Relaxed structures from a DFT study of gaseous AlFCl2; name: dichlorofluoroaluminium

They can include metastable forms and fragments. An ion may have rearranged or come apart. Learned potentials proposed many of the starting structures.

The cation of AlFCl2 (1 Al, 2 Cl and 1 F atoms, charge +1, doublet), relaxed in ωB97X-D3(BJ):
4
pbc="F F F"
Al 0.065 0.277 -0.285
F 0.335 1.379 -1.415
Cl 1.05 -0.606 1.358
Cl -1.45 -1.05 0.342

The anion of AlFCl2 (1 Al, 2 Cl and 1 F atoms, charge -1, doublet), relaxed in ωB97X-D3(BJ):
4
pbc="F F F"
Al -0.044 0.56 -0.063
F 0.569 0.162 -1.596
Cl 1.392 -0.163 1.44
Cl -1.917 -0.56 0.22
